Relaxed structures from a DFT study of an adlayer of NH on Si-terminated NbSi2(10-12)

They can include metastable forms and reference structures, such as a clean host or a free molecule. Learned potentials proposed many of the starting structures, and made any amorphous part.

A slab (HNNb27Si60), relaxed in rev-vdW-DF2 with the first 45 atoms held:
89
Lattice="14.3393 0 0 -4.658 10.7008 0 0 0 25" pbc="T T F"
Si 10.837 1.617 6
Si 6.56 2.243 6.037
Si -0.275 5.184 6
Si 9.787 5.81 6.037
Si 2.952 8.751 6
Si -1.325 9.377 6.037
Si 13.782 0.504 6.487
Si 2.67 4.071 6.487
Si 5.897 7.638 6.487
Nb 8.364 0.541 6.881
Si 4.105 1.081 6.863
Nb 11.592 4.108 6.881
Si 7.332 4.648 6.863
Nb 0.479 7.674 6.881
Si 10.559 8.215 6.863
Nb 0.284 2.986 7.313
Nb 3.511 6.553 7.313
Nb 6.738 10.12 7.313
Nb 1.702 0.082 7.744
Nb 4.929 3.648 7.744
Nb 8.156 7.215 7.744
Si 9.119 3.031 7.763
Si -1.993 6.598 7.763
Si 1.234 10.165 7.763
Si 12.238 1.901 8.138
Si 1.126 5.468 8.138
Si 4.353 9.035 8.138
Si 6.803 2.023 8.588
Si 2.526 2.649 8.626
Si 10.03 5.59 8.588
Si 5.753 6.216 8.626
Si -1.082 9.157 8.588
Si 8.981 9.783 8.626
Si 9.748 0.911 9.076
Si -1.364 4.478 9.076
Si 1.863 8.045 9.076
Nb 4.331 0.947 9.47
Si 0.071 1.487 9.451
Nb 7.558 4.514 9.47
Si 3.298 5.054 9.451
Nb 10.785 8.081 9.47
Si 6.525 8.621 9.451
Nb 10.589 3.393 9.901
Nb -0.523 6.96 9.901
Nb 2.704 10.526 9.901
Nb 12.007 0.489 10.311
Si 5.079 3.422 10.322
Nb 0.894 4.061 10.306
Si 8.325 6.991 10.339
Nb 4.124 7.625 10.336
Si -2.799 10.559 10.321
Si 8.226 2.302 10.708
Si 11.454 5.862 10.7
Si 0.336 9.441 10.715
Si 2.723 2.43 11.245
Si 12.83 3.057 11.17
Si 6.005 5.986 11.163
Si 1.731 6.635 11.18
Si 9.223 9.585 11.23
Si 4.96 10.195 11.186
Si 5.706 1.317 11.708
Si 8.933 4.869 11.684
Si -2.187 8.46 11.716
Nb 0.315 1.389 12.037
Nb 3.529 4.941 12.044
Nb 6.795 8.493 12.06
Si 10.46 1.9 12.222
Si -0.654 5.472 12.217
Si 2.566 9.043 12.196
Nb 3.349 0.203 12.405
Nb 6.585 3.751 12.405
Nb 9.779 7.353 12.464
Si 12.276 0.251 12.942
Nb 7.973 0.88 12.852
Si 1.145 3.824 12.937
Nb 11.184 4.474 12.862
Nb 0.079 8.024 12.87
Si 4.503 7.289 13.01
Si 4.183 2.614 13.204
Si -3.668 9.775 13.237
Si 6.719 6.096 13.477
Si 12.86 2.66 13.571
Si 8.931 3.287 13.608
Si 1.752 6.22 13.576
Si -2.2 6.875 13.608
Si 4.851 9.679 13.587
Si 1.033 10.427 13.603
N 7.962 7.374 13.656
H 8.013 7.85 14.563

A slab (HNNb27Si60), relaxed in rev-vdW-DF2 with the first 45 atoms held:
89
Lattice="14.3393 0 0 -4.658 10.7008 0 0 0 25" pbc="T T F"
Si 10.837 1.617 6
Si 6.56 2.243 6.037
Si -0.275 5.184 6
Si 9.787 5.81 6.037
Si 2.952 8.751 6
Si -1.325 9.377 6.037
Si 13.782 0.504 6.487
Si 2.67 4.071 6.487
Si 5.897 7.638 6.487
Nb 8.364 0.541 6.881
Si 4.105 1.081 6.863
Nb 11.592 4.108 6.881
Si 7.332 4.648 6.863
Nb 0.479 7.674 6.881
Si 10.559 8.215 6.863
Nb 0.284 2.986 7.313
Nb 3.511 6.553 7.313
Nb 6.738 10.12 7.313
Nb 1.702 0.082 7.744
Nb 4.929 3.648 7.744
Nb 8.156 7.215 7.744
Si 9.119 3.031 7.763
Si -1.993 6.598 7.763
Si 1.234 10.165 7.763
Si 12.238 1.901 8.138
Si 1.126 5.468 8.138
Si 4.353 9.035 8.138
Si 6.803 2.023 8.588
Si 2.526 2.649 8.626
Si 10.03 5.59 8.588
Si 5.753 6.216 8.626
Si -1.082 9.157 8.588
Si 8.981 9.783 8.626
Si 9.748 0.911 9.076
Si -1.364 4.478 9.076
Si 1.863 8.045 9.076
Nb 4.331 0.947 9.47
Si 0.071 1.487 9.451
Nb 7.558 4.514 9.47
Si 3.298 5.054 9.451
Nb 10.785 8.081 9.47
Si 6.525 8.621 9.451
Nb 10.589 3.393 9.901
Nb -0.523 6.96 9.901
Nb 2.704 10.526 9.901
Nb 12.006 0.498 10.309
Si 5.081 3.422 10.32
Nb 0.889 4.048 10.314
Si 8.318 6.994 10.319
Nb 4.124 7.636 10.311
Si -2.808 10.568 10.333
Si 8.22 2.3 10.71
Si 11.438 5.865 10.704
Si 0.341 9.43 10.709
Si 2.743 2.422 11.243
Si 12.818 3.058 11.206
Si 5.958 6 11.246
Si 1.726 6.623 11.161
Si 4.953 10.199 11.162
Si 9.175 9.58 11.266
Si 5.7 1.326 11.713
Si 8.925 4.894 11.711
Si -2.19 8.465 11.706
Nb 0.293 1.391 12.016
Nb 3.546 4.948 12.049
Nb 6.759 8.521 12.047
Si 10.413 1.903 12.178
Si -0.721 5.519 12.187
Si 2.582 9.064 12.215
Nb 3.373 0.189 12.416
Nb 6.582 3.767 12.408
Nb 9.809 7.34 12.407
Nb 7.955 0.9 12.868
Si 1.209 4.162 12.917
Nb 11.181 4.469 12.868
Si 4.412 7.477 12.933
Nb 0.074 8.041 12.871
Si 12.24 0.365 12.961
Si 4.21 2.63 13.227
Si 7.416 6.204 13.21
Si -3.685 9.768 13.219
Si 8.915 3.302 13.62
Si 2.066 6.6 13.587
Si -2.206 6.897 13.637
Si 5.11 9.956 13.583
Si 1.031 10.44 13.62
Si 12.9 2.706 13.676
N 0.409 2.829 13.818
H 0.856 2.493 14.677

A slab (H3N3Nb27Si60), relaxed in rev-vdW-DF2 with the first 45 atoms held:
93
Lattice="14.3393 0 0 -4.658 10.7008 0 0 0 25" pbc="T T F"
Si 10.837 1.617 6
Si 6.56 2.243 6.037
Si -0.275 5.184 6
Si 9.787 5.81 6.037
Si 2.952 8.751 6
Si -1.325 9.377 6.037
Si 13.782 0.504 6.487
Si 2.67 4.071 6.487
Si 5.897 7.638 6.487
Nb 8.364 0.541 6.881
Si 4.105 1.081 6.863
Nb 11.592 4.108 6.881
Si 7.332 4.648 6.863
Nb 0.479 7.674 6.881
Si 10.559 8.215 6.863
Nb 0.284 2.986 7.313
Nb 3.511 6.553 7.313
Nb 6.738 10.12 7.313
Nb 1.702 0.082 7.744
Nb 4.929 3.648 7.744
Nb 8.156 7.215 7.744
Si 9.119 3.031 7.763
Si -1.993 6.598 7.763
Si 1.234 10.165 7.763
Si 12.238 1.901 8.138
Si 1.126 5.468 8.138
Si 4.353 9.035 8.138
Si 6.803 2.023 8.588
Si 2.526 2.649 8.626
Si 10.03 5.59 8.588
Si 5.753 6.216 8.626
Si -1.082 9.157 8.588
Si 8.981 9.783 8.626
Si 9.748 0.911 9.076
Si -1.364 4.478 9.076
Si 1.863 8.045 9.076
Nb 4.331 0.947 9.47
Si 0.071 1.487 9.451
Nb 7.558 4.514 9.47
Si 3.298 5.054 9.451
Nb 10.785 8.081 9.47
Si 6.525 8.621 9.451
Nb 10.589 3.393 9.901
Nb -0.523 6.96 9.901
Nb 2.704 10.526 9.901
Nb 12 0.491 10.322
Si 5.073 3.433 10.332
Nb 0.888 4.057 10.322
Si 8.301 7.001 10.332
Nb 4.115 7.624 10.323
Si -2.812 10.568 10.332
Si 8.214 2.295 10.701
Si 11.441 5.862 10.7
Si 0.328 9.428 10.7
Si 2.754 2.438 11.236
Si 12.825 3.081 11.206
Si 5.98 6.004 11.235
Si 1.713 6.648 11.206
Si 9.207 9.572 11.237
Si 4.94 10.215 11.207
Si 5.692 1.342 11.708
Si 8.919 4.909 11.709
Si -2.194 8.476 11.709
Nb 0.307 1.393 12.037
Nb 3.534 4.96 12.036
Nb 6.76 8.527 12.037
Si 10.379 1.96 12.159
Si -0.734 5.527 12.159
Si 2.493 9.094 12.159
Nb 3.379 0.193 12.412
Nb 6.607 3.759 12.412
Nb 9.834 7.326 12.412
Si 12.33 0.632 12.911
Nb 7.95 0.933 12.894
Si 1.217 4.198 12.911
Nb 11.177 4.5 12.894
Si 4.445 7.764 12.911
Nb 0.065 8.066 12.894
Si 4.199 2.629 13.245
Si 7.426 6.197 13.244
Si -3.685 9.764 13.245
Si 12.967 2.862 13.715
Si 8.912 3.346 13.652
Si 1.855 6.429 13.714
Si -2.2 6.912 13.652
Si 5.081 9.995 13.715
Si 1.027 10.48 13.652
N 0.458 2.864 13.826
N 3.685 6.432 13.825
N 6.911 9.999 13.825
H 0.905 2.532 14.686
H 4.133 6.1 14.686
H 7.359 9.668 14.685

A slab (H3N3Nb27Si60), relaxed in rev-vdW-DF2 with the first 45 atoms held:
93
Lattice="14.3393 0 0 -4.658 10.7008 0 0 0 25" pbc="T T F"
Si 10.837 1.617 6
Si 6.56 2.243 6.037
Si -0.275 5.184 6
Si 9.787 5.81 6.037
Si 2.952 8.751 6
Si -1.325 9.377 6.037
Si 13.782 0.504 6.487
Si 2.67 4.071 6.487
Si 5.897 7.638 6.487
Nb 8.364 0.541 6.881
Si 4.105 1.081 6.863
Nb 11.592 4.108 6.881
Si 7.332 4.648 6.863
Nb 0.479 7.674 6.881
Si 10.559 8.215 6.863
Nb 0.284 2.986 7.313
Nb 3.511 6.553 7.313
Nb 6.738 10.12 7.313
Nb 1.702 0.082 7.744
Nb 4.929 3.648 7.744
Nb 8.156 7.215 7.744
Si 9.119 3.031 7.763
Si -1.993 6.598 7.763
Si 1.234 10.165 7.763
Si 12.238 1.901 8.138
Si 1.126 5.468 8.138
Si 4.353 9.035 8.138
Si 6.803 2.023 8.588
Si 2.526 2.649 8.626
Si 10.03 5.59 8.588
Si 5.753 6.216 8.626
Si -1.082 9.157 8.588
Si 8.981 9.783 8.626
Si 9.748 0.911 9.076
Si -1.364 4.478 9.076
Si 1.863 8.045 9.076
Nb 4.331 0.947 9.47
Si 0.071 1.487 9.451
Nb 7.558 4.514 9.47
Si 3.298 5.054 9.451
Nb 10.785 8.081 9.47
Si 6.525 8.621 9.451
Nb 10.589 3.393 9.901
Nb -0.523 6.96 9.901
Nb 2.704 10.526 9.901
Nb 12.008 0.486 10.344
Si 5.094 3.416 10.335
Nb 0.896 4.053 10.343
Si 8.321 6.983 10.335
Nb 4.123 7.62 10.344
Si -2.791 10.55 10.335
Si 8.229 2.298 10.701
Si 11.456 5.865 10.701
Si 0.344 9.431 10.701
Si 2.801 2.435 11.154
Si 12.847 3.071 11.196
Si 6.028 6.002 11.154
Si 1.735 6.638 11.196
Si 9.255 9.569 11.153
Si 4.962 10.205 11.197
Si 5.684 1.302 11.702
Si 8.91 4.869 11.703
Si -2.203 8.437 11.704
Nb 0.33 1.356 12.049
Nb 3.557 4.923 12.05
Nb 6.784 8.489 12.05
Si 10.434 1.912 12.184
Si -0.676 5.478 12.186
Si 2.55 9.046 12.186
Nb 3.336 0.191 12.449
Nb 6.563 3.758 12.449
Nb 9.79 7.325 12.449
Nb 7.956 0.895 12.86
Nb 11.183 4.462 12.86
Nb 0.071 8.029 12.86
Si 12.401 0.149 13.03
Si 1.287 3.719 13.029
Si 4.514 7.286 13.028
Si 3.508 2.558 13.484
Si 6.735 6.125 13.485
Si 9.962 9.691 13.484
N 1.506 0.251 13.64
Si 12.734 2.545 13.584
Si 8.931 3.279 13.611
N 4.732 3.818 13.64
Si 1.623 6.114 13.584
Si -2.181 6.845 13.61
N 7.96 7.385 13.64
Si 4.849 9.681 13.585
Si 1.046 10.414 13.611
H 1.553 0.742 14.537
H 4.781 4.309 14.537
H 8.007 7.876 14.537

A slab (H3N3Nb27Si60), relaxed in rev-vdW-DF2 with the first 45 atoms held:
93
Lattice="14.3393 0 0 -4.658 10.7008 0 0 0 25" pbc="T T F"
Si 10.837 1.617 6
Si 6.56 2.243 6.037
Si -0.275 5.184 6
Si 9.787 5.81 6.037
Si 2.952 8.751 6
Si -1.325 9.377 6.037
Si 13.782 0.504 6.487
Si 2.67 4.071 6.487
Si 5.897 7.638 6.487
Nb 8.364 0.541 6.881
Si 4.105 1.081 6.863
Nb 11.592 4.108 6.881
Si 7.332 4.648 6.863
Nb 0.479 7.674 6.881
Si 10.559 8.215 6.863
Nb 0.284 2.986 7.313
Nb 3.511 6.553 7.313
Nb 6.738 10.12 7.313
Nb 1.702 0.082 7.744
Nb 4.929 3.648 7.744
Nb 8.156 7.215 7.744
Si 9.119 3.031 7.763
Si -1.993 6.598 7.763
Si 1.234 10.165 7.763
Si 12.238 1.901 8.138
Si 1.126 5.468 8.138
Si 4.353 9.035 8.138
Si 6.803 2.023 8.588
Si 2.526 2.649 8.626
Si 10.03 5.59 8.588
Si 5.753 6.216 8.626
Si -1.082 9.157 8.588
Si 8.981 9.783 8.626
Si 9.748 0.911 9.076
Si -1.364 4.478 9.076
Si 1.863 8.045 9.076
Nb 4.331 0.947 9.47
Si 0.071 1.487 9.451
Nb 7.558 4.514 9.47
Si 3.298 5.054 9.451
Nb 10.785 8.081 9.47
Si 6.525 8.621 9.451
Nb 10.589 3.393 9.901
Nb -0.523 6.96 9.901
Nb 2.704 10.526 9.901
Nb 12.004 0.486 10.32
Si 5.073 3.419 10.316
Nb 0.884 4.053 10.319
Si 8.321 7.001 10.333
Nb 4.127 7.63 10.344
Si -2.811 10.568 10.332
Si 8.206 2.294 10.693
Si 11.443 5.86 10.693
Si 0.341 9.43 10.717
Si 6.019 6 11.136
Si 2.743 2.434 11.232
Si 12.817 3.073 11.205
Si 1.73 6.621 11.164
Si 9.232 9.595 11.226
Si 4.952 10.176 11.197
Si 5.691 1.318 11.719
Si 8.912 4.874 11.679
Si -2.193 8.474 11.712
Nb 0.3 1.401 12.042
Si 10.348 1.958 12.145
Nb 3.566 4.95 12.056
Nb 6.797 8.5 12.065
Si 2.528 9.073 12.141
Si -0.721 5.531 12.179
Nb 3.359 0.194 12.417
Nb 6.573 3.746 12.394
Nb 9.784 7.347 12.454
Nb 7.955 0.894 12.849
Si 12.28 0.638 12.923
Si 1.245 4.229 12.918
Nb 11.158 4.513 12.882
Nb 0.075 8.034 12.883
Si 4.484 7.453 13.039
Si 4.18 2.61 13.229
Si -3.654 9.77 13.26
Si 6.641 6.08 13.459
Si 8.907 3.322 13.642
Si 2.108 6.641 13.593
Si -2.217 6.93 13.645
N 7.958 7.291 13.619
Si 1.035 10.431 13.623
Si 12.961 2.88 13.71
Si 4.968 9.841 13.684
N 0.455 2.893 13.821
N 6.823 10.007 13.814
H 8.027 7.737 14.541
H 0.895 2.556 14.684
H 7.244 9.724 14.705

A slab (H3N3Nb27Si60), relaxed in rev-vdW-DF2 with the first 45 atoms held:
93
Lattice="14.3393 0 0 -4.658 10.7008 0 0 0 25" pbc="T T F"
Si 10.837 1.617 6
Si 6.56 2.243 6.037
Si -0.275 5.184 6
Si 9.787 5.81 6.037
Si 2.952 8.751 6
Si -1.325 9.377 6.037
Si 13.782 0.504 6.487
Si 2.67 4.071 6.487
Si 5.897 7.638 6.487
Nb 8.364 0.541 6.881
Si 4.105 1.081 6.863
Nb 11.592 4.108 6.881
Si 7.332 4.648 6.863
Nb 0.479 7.674 6.881
Si 10.559 8.215 6.863
Nb 0.284 2.986 7.313
Nb 3.511 6.553 7.313
Nb 6.738 10.12 7.313
Nb 1.702 0.082 7.744
Nb 4.929 3.648 7.744
Nb 8.156 7.215 7.744
Si 9.119 3.031 7.763
Si -1.993 6.598 7.763
Si 1.234 10.165 7.763
Si 12.238 1.901 8.138
Si 1.126 5.468 8.138
Si 4.353 9.035 8.138
Si 6.803 2.023 8.588
Si 2.526 2.649 8.626
Si 10.03 5.59 8.588
Si 5.753 6.216 8.626
Si -1.082 9.157 8.588
Si 8.981 9.783 8.626
Si 9.748 0.911 9.076
Si -1.364 4.478 9.076
Si 1.863 8.045 9.076
Nb 4.331 0.947 9.47
Si 0.071 1.487 9.451
Nb 7.558 4.514 9.47
Si 3.298 5.054 9.451
Nb 10.785 8.081 9.47
Si 6.525 8.621 9.451
Nb 10.589 3.393 9.901
Nb -0.523 6.96 9.901
Nb 2.704 10.526 9.901
Nb 12.011 0.493 10.319
Si 5.066 3.428 10.341
Nb 0.89 4.05 10.32
Si 8.315 6.987 10.33
Nb 4.111 7.621 10.316
Si -2.804 10.573 10.329
Si 8.221 2.297 10.703
Si 11.441 5.853 10.688
Si 0.331 9.429 10.699
Si 2.744 2.43 11.241
Si 12.818 3.061 11.2
Si 5.988 6.006 11.208
Si 1.712 6.639 11.207
Si 9.235 9.6 11.21
Si 4.967 10.183 11.161
Si 5.694 1.335 11.713
Si 8.899 4.907 11.73
Si -2.2 8.46 11.697
Nb 0.287 1.385 12.017
Nb 3.522 4.955 12.043
Nb 6.807 8.507 12.069
Si 10.417 1.921 12.153
Si -0.746 5.515 12.157
Si 2.511 9.095 12.175
Nb 3.369 0.193 12.412
Nb 6.591 3.736 12.439
Nb 9.785 7.365 12.446
Nb 7.96 0.9 12.864
Si 1.177 4.157 12.921
Nb 11.171 4.487 12.863
Si 4.472 7.757 12.902
Nb 0.054 8.062 12.884
Si 12.248 0.43 12.972
Si -3.647 9.787 13.227
Si 4.176 2.615 13.254
Si 7.188 6.023 13.378
Si 8.942 3.265 13.634
Si -2.221 6.908 13.64
Si 5.318 10.195 13.607
Si 1.033 10.467 13.649
Si 12.879 2.739 13.691
Si 1.836 6.42 13.701
N 8.034 7.521 13.722
N 0.387 2.82 13.824
N 3.671 6.44 13.823
H 0.84 2.475 14.677
H 4.107 6.103 14.687
H 8.04 7.934 14.656

A slab (H6N6Nb27Si60), relaxed in rev-vdW-DF2 with the first 45 atoms held:
99
Lattice="14.3393 0 0 -4.658 10.7008 0 0 0 25" pbc="T T F"
Si 10.837 1.617 6
Si 6.56 2.243 6.037
Si -0.275 5.184 6
Si 9.787 5.81 6.037
Si 2.952 8.751 6
Si -1.325 9.377 6.037
Si 13.782 0.504 6.487
Si 2.67 4.071 6.487
Si 5.897 7.638 6.487
Nb 8.364 0.541 6.881
Si 4.105 1.081 6.863
Nb 11.592 4.108 6.881
Si 7.332 4.648 6.863
Nb 0.479 7.674 6.881
Si 10.559 8.215 6.863
Nb 0.284 2.986 7.313
Nb 3.511 6.553 7.313
Nb 6.738 10.12 7.313
Nb 1.702 0.082 7.744
Nb 4.929 3.648 7.744
Nb 8.156 7.215 7.744
Si 9.119 3.031 7.763
Si -1.993 6.598 7.763
Si 1.234 10.165 7.763
Si 12.238 1.901 8.138
Si 1.126 5.468 8.138
Si 4.353 9.035 8.138
Si 6.803 2.023 8.588
Si 2.526 2.649 8.626
Si 10.03 5.59 8.588
Si 5.753 6.216 8.626
Si -1.082 9.157 8.588
Si 8.981 9.783 8.626
Si 9.748 0.911 9.076
Si -1.364 4.478 9.076
Si 1.863 8.045 9.076
Nb 4.331 0.947 9.47
Si 0.071 1.487 9.451
Nb 7.558 4.514 9.47
Si 3.298 5.054 9.451
Nb 10.785 8.081 9.47
Si 6.525 8.621 9.451
Nb 10.589 3.393 9.901
Nb -0.523 6.96 9.901
Nb 2.704 10.526 9.901
Nb 12.008 0.486 10.326
Si 5.064 3.434 10.333
Nb 0.873 4.073 10.332
Nb 4.117 7.614 10.345
Si -2.795 10.579 10.319
Si 8.332 6.991 10.355
Si 8.213 2.285 10.688
Si 11.447 5.866 10.711
Si 0.353 9.422 10.701
Si 2.76 2.453 11.228
Si 12.814 3.087 11.205
Si 6.011 5.99 11.17
Si 1.706 6.644 11.22
Si 9.247 9.582 11.213
Si 4.969 10.174 11.198
Si 5.705 1.345 11.697
Si 8.889 4.882 11.676
Si -2.181 8.463 11.664
Nb 0.281 1.414 12.019
Nb 3.519 4.949 12.04
Si 10.361 1.953 12.14
Si -0.753 5.556 12.145
Nb 6.826 8.472 12.112
Si 2.513 9.079 12.153
Nb 3.407 0.204 12.374
Nb 6.585 3.741 12.41
Nb 9.863 7.319 12.549
Si 12.304 0.671 12.928
Nb 7.956 0.9 12.866
Si 1.196 4.162 12.9
Nb 11.133 4.497 12.882
Si 4.521 7.63 12.948
Nb 0.05 8.074 12.905
Si -3.57 10.039 13.183
Si 4.179 2.614 13.257
Si 6.779 6.048 13.486
Si 1.044 10.48 13.63
Si 8.905 3.268 13.652
Si 1.798 6.394 13.72
N 8.034 7.289 13.668
Si 5.045 9.937 13.692
Si 12.903 2.842 13.759
N 0.4 2.867 13.828
N 6.889 10.029 13.826
N 3.611 6.393 13.869
Si -2.269 7.577 14.04
N 11.004 6.156 14.165
N -3.733 8.699 14.313
H 8.036 7.739 14.593
H 0.863 2.507 14.667
H 4.045 6.012 14.716
H 7.282 9.778 14.74
H 10.468 6.057 15.034
H 10.125 8.733 15.218

A slab (H6N6Nb27Si60), relaxed in rev-vdW-DF2 with the first 45 atoms held:
99
Lattice="14.3393 0 0 -4.658 10.7008 0 0 0 25" pbc="T T F"
Si 10.837 1.617 6
Si 6.56 2.243 6.037
Si -0.275 5.184 6
Si 9.787 5.81 6.037
Si 2.952 8.751 6
Si -1.325 9.377 6.037
Si 13.782 0.504 6.487
Si 2.67 4.071 6.487
Si 5.897 7.638 6.487
Nb 8.364 0.541 6.881
Si 4.105 1.081 6.863
Nb 11.592 4.108 6.881
Si 7.332 4.648 6.863
Nb 0.479 7.674 6.881
Si 10.559 8.215 6.863
Nb 0.284 2.986 7.313
Nb 3.511 6.553 7.313
Nb 6.738 10.12 7.313
Nb 1.702 0.082 7.744
Nb 4.929 3.648 7.744
Nb 8.156 7.215 7.744
Si 9.119 3.031 7.763
Si -1.993 6.598 7.763
Si 1.234 10.165 7.763
Si 12.238 1.901 8.138
Si 1.126 5.468 8.138
Si 4.353 9.035 8.138
Si 6.803 2.023 8.588
Si 2.526 2.649 8.626
Si 10.03 5.59 8.588
Si 5.753 6.216 8.626
Si -1.082 9.157 8.588
Si 8.981 9.783 8.626
Si 9.748 0.911 9.076
Si -1.364 4.478 9.076
Si 1.863 8.045 9.076
Nb 4.331 0.947 9.47
Si 0.071 1.487 9.451
Nb 7.558 4.514 9.47
Si 3.298 5.054 9.451
Nb 10.785 8.081 9.47
Si 6.525 8.621 9.451
Nb 10.589 3.393 9.901
Nb -0.523 6.96 9.901
Nb 2.704 10.526 9.901
Si 5.072 3.44 10.325
Nb 0.895 4.054 10.329
Si 8.284 6.998 10.335
Nb 4.117 7.622 10.333
Si -2.79 10.559 10.342
Nb 11.994 0.487 10.36
Si 8.228 2.31 10.716
Si 11.451 5.853 10.689
Si 0.342 9.429 10.697
Si 2.798 2.459 11.214
Si 12.847 3.036 11.2
Si 6.003 5.995 11.228
Si 1.708 6.632 11.206
Si 9.238 9.556 11.17
Si 4.941 10.219 11.231
Si 8.971 4.881 11.593
Si 5.689 1.335 11.674
Si -2.21 8.436 11.653
Nb 3.537 4.945 12.026
Nb 6.738 8.488 12.038
Nb 0.369 1.342 12.11
Si -0.737 5.524 12.147
Si 10.383 1.986 12.157
Si 2.47 9.145 12.179
Nb 6.582 3.763 12.437
Nb 9.813 7.31 12.412
Nb 3.384 0.193 12.487
Si 12.416 0.436 12.948
Nb 7.973 1.007 12.908
Si 1.195 4.217 12.927
Nb 11.179 4.479 12.87
Si 4.387 7.776 12.945
Nb 0.006 8.097 12.9
Si 4.216 2.675 13.272
Si 7.447 6.24 13.296
Si 9.989 9.633 13.49
N 1.571 0.179 13.641
Si -2.203 6.852 13.634
Si 12.915 2.781 13.696
Si 1.799 6.406 13.739
N 0.418 2.889 13.827
N 3.643 6.407 13.82
Si 4.982 9.946 13.767
Si 1.15 10.677 13.768
Si 8.798 4.236 13.927
N 6.806 9.942 13.874
N 7.752 2.807 14.12
N -0.283 9.805 14.207
H 1.622 0.621 14.566
H 0.833 2.621 14.726
H 4.083 6.072 14.683
H 7.243 9.546 14.713
H 7.214 2.732 14.987
H -0.703 9.799 15.138

A slab (H6N6Nb27Si60), relaxed in rev-vdW-DF2 with the first 45 atoms held:
99
Lattice="14.3393 0 0 -4.658 10.7008 0 0 0 25" pbc="T T F"
Si 10.837 1.617 6
Si 6.56 2.243 6.037
Si -0.275 5.184 6
Si 9.787 5.81 6.037
Si 2.952 8.751 6
Si -1.325 9.377 6.037
Si 13.782 0.504 6.487
Si 2.67 4.071 6.487
Si 5.897 7.638 6.487
Nb 8.364 0.541 6.881
Si 4.105 1.081 6.863
Nb 11.592 4.108 6.881
Si 7.332 4.648 6.863
Nb 0.479 7.674 6.881
Si 10.559 8.215 6.863
Nb 0.284 2.986 7.313
Nb 3.511 6.553 7.313
Nb 6.738 10.12 7.313
Nb 1.702 0.082 7.744
Nb 4.929 3.648 7.744
Nb 8.156 7.215 7.744
Si 9.119 3.031 7.763
Si -1.993 6.598 7.763
Si 1.234 10.165 7.763
Si 12.238 1.901 8.138
Si 1.126 5.468 8.138
Si 4.353 9.035 8.138
Si 6.803 2.023 8.588
Si 2.526 2.649 8.626
Si 10.03 5.59 8.588
Si 5.753 6.216 8.626
Si -1.082 9.157 8.588
Si 8.981 9.783 8.626
Si 9.748 0.911 9.076
Si -1.364 4.478 9.076
Si 1.863 8.045 9.076
Nb 4.331 0.947 9.47
Si 0.071 1.487 9.451
Nb 7.558 4.514 9.47
Si 3.298 5.054 9.451
Nb 10.785 8.081 9.47
Si 6.525 8.621 9.451
Nb 10.589 3.393 9.901
Nb -0.523 6.96 9.901
Nb 2.704 10.526 9.901
Nb 11.99 0.497 10.342
Si 5.084 3.424 10.33
Nb 0.887 4.054 10.344
Si 8.29 7.013 10.318
Nb 4.126 7.628 10.335
Si -2.82 10.563 10.331
Si 8.226 2.3 10.7
Si 11.476 5.857 10.694
Si 0.34 9.413 10.693
Si 2.781 2.43 11.175
Si 12.83 3.073 11.21
Si 6.028 6.025 11.213
Si 1.74 6.621 11.211
Si 4.928 10.222 11.227
Si 9.212 9.569 11.263
Si 8.989 4.906 11.584
Si 5.689 1.312 11.657
Si -2.164 8.44 11.664
Nb 6.74 8.517 12.044
Nb 0.275 1.368 12.062
Nb 3.599 4.909 12.098
Si -0.706 5.517 12.139
Si 10.359 2.014 12.164
Si 2.486 9.105 12.167
Nb 3.389 0.179 12.384
Nb 6.606 3.787 12.441
Nb 9.843 7.301 12.376
Si 12.28 0.605 12.909
Nb 7.9 1.029 12.914
Si 1.3 4.064 12.936
Nb 11.195 4.549 12.898
Nb 0.072 8.045 12.889
Si 4.408 7.815 12.956
Si -3.558 9.82 13.232
Si 7.493 6.29 13.291
Si 3.563 2.488 13.492
N 4.821 3.742 13.623
Si 12.913 2.856 13.727
Si 1.814 6.371 13.714
Si 1.042 10.427 13.663
N 3.652 6.452 13.826
Si -2.312 7.087 13.773
Si 4.984 9.997 13.767
N 6.835 10.005 13.839
N 0.387 2.839 13.869
Si 8.809 4.236 13.919
N 7.753 2.811 14.132
N 10.637 8.35 14.248
H 4.873 4.184 14.549
H 0.816 2.486 14.731
H 4.07 6.177 14.722
H 7.266 9.682 14.71
H 7.245 2.734 15.02
H 10.194 8.302 15.168
